Relaxed crystal structures

GdFe3(BO3)4 (P3121), relaxed in r2SCAN+U:
{"group": "P3_121", "cell": {"a": 9.562, "c": 7.599}, "sites": [["Gd", "3a", 0.3339, 0, "1/3"], ["Fe", "3a", 0.8837, 0, "1/3"], ["Fe", "6c", 0.2122, 0.6637, 0.9897], ["B", "3b", 0.3318, 0, "5/6"], ["B", "3b", 0.7784, 0, "5/6"], ["B", "6c", 0.1236, 0.6749, 0.4868], ["O", "3b", 0.1879, 0, "5/6"], ["O", "3b", 0.922, 0, "5/6"], ["O", "6c", 0.0101, 0.535, 0.8532], ["O", "6c", 0.1207, 0.8151, 0.5133], ["O", "6c", 0.1448, 0.4748, 0.1584], ["O", "6c", 0.1462, 0.7846, 0.147], ["O", "6c", 0.2745, 0.6921, 0.4642]]}

Mn2Fe(PO4)3 (Pm), relaxed in r2SCAN+U:
{"group": "Pm", "cell": {"a": 10.814, "b": 5.889, "c": 13.685, "beta": 109.11}, "sites": [["Mn", "1a", 0, 0, 0], ["Mn", "1a", 0.1122, 0, 0.6148], ["Mn", "1a", 0.3332, 0, 0.3334], ["Mn", "1a", 0.4443, 0, 0.9467], ["Mn", "1a", 0.6648, 0, 0.6667], ["Mn", "1a", 0.7784, 0, 0.2799], ["Mn", "1b", 0.1194, 0.5, 0.1882], ["Mn", "1b", 0.4522, 0.5, 0.522], ["Fe", "1b", 0.2443, 0.5, 0.8084], ["Fe", "1b", 0.5771, 0.5, 0.1395], ["Fe", "1b", 0.7849, 0.5, 0.8475], ["Fe", "1b", 0.9122, 0.5, 0.473], ["P", "1a", 0.0471, 0, 0.2357], ["P", "1a", 0.1453, 0, 0.8342], ["P", "1a", 0.3803, 0, 0.5694], ["P", "1a", 0.4793, 0, 0.1676], ["P", "1a", 0.7139, 0, 0.9023], ["P", "1a", 0.813, 0, 0.501], ["P", "1b", 0.0895, 0.5, 0.9691], ["P", "1b", 0.1863, 0.5, 0.5642], ["P", "1b", 0.42, 0.5, 0.3021], ["P", "1b", 0.5176, 0.5, 0.8957], ["P", "1b", 0.7535, 0.5, 0.6343], ["P", "1b", 0.8526, 0.5, 0.2294], ["O", "1a", 0.0255, 0, 0.87], ["O", "1a", 0.267, 0, 0.9313], ["O", "1a", 0.2927, 0, 0.6374], ["O", "1a", 0.2923, 0, 0.4563], ["O", "1a", 0.3601, 0, 0.2041], ["O", "1a", 0.6015, 0, 0.2646], ["O", "1a", 0.6253, 0, 0.9695], ["O", "1a", 0.6248, 0, 0.7888], ["O", "1a", 0.6937, 0, 0.5377], ["O", "1a", 0.9348, 0, 0.5982], ["O", "1a", 0.9589, 0, 0.3034], ["O", "1a", 0.9589, 0, 0.1226], ["O", "1b", 0.2118, 0.5, 0.9376], ["O", "1b", 0.2724, 0.5, 0.6758], ["O", "1b", 0.2699, 0.5, 0.4934], ["O", "1b", 0.2977, 0.5, 0.2059], ["O", "1b", 0.5397, 0.5, 0.2677], ["O", "1b", 0.6043, 0.5, 0.0076], ["O", "1b", 0.5986, 0.5, 0.8242], ["O", "1b", 0.6309, 0.5, 0.539], ["O", "1b", 0.8734, 0.5, 0.6009], ["O", "1b", 0.9391, 0.5, 0.3413], ["O", "1b", 0.9363, 0.5, 0.159], ["O", "1b", 0.9691, 0.5, 0.8729], ["O", "2c", 0.0868, 0.2982, 0.5374], ["O", "2c", 0.0896, 0.2957, 0.0412], ["O", "2c", 0.1425, 0.2039, 0.2623], ["O", "2c", 0.1442, 0.2051, 0.7627], ["O", "2c", 0.4182, 0.2977, 0.8709], ["O", "2c", 0.4215, 0.2962, 0.3745], ["O", "2c", 0.4763, 0.2035, 0.5957], ["O", "2c", 0.4781, 0.205, 0.0961], ["O", "2c", 0.7533, 0.2982, 0.2036], ["O", "2c", 0.7552, 0.298, 0.7084], ["O", "2c", 0.8081, 0.2058, 0.9271], ["O", "2c", 0.8118, 0.2053, 0.4296]]}
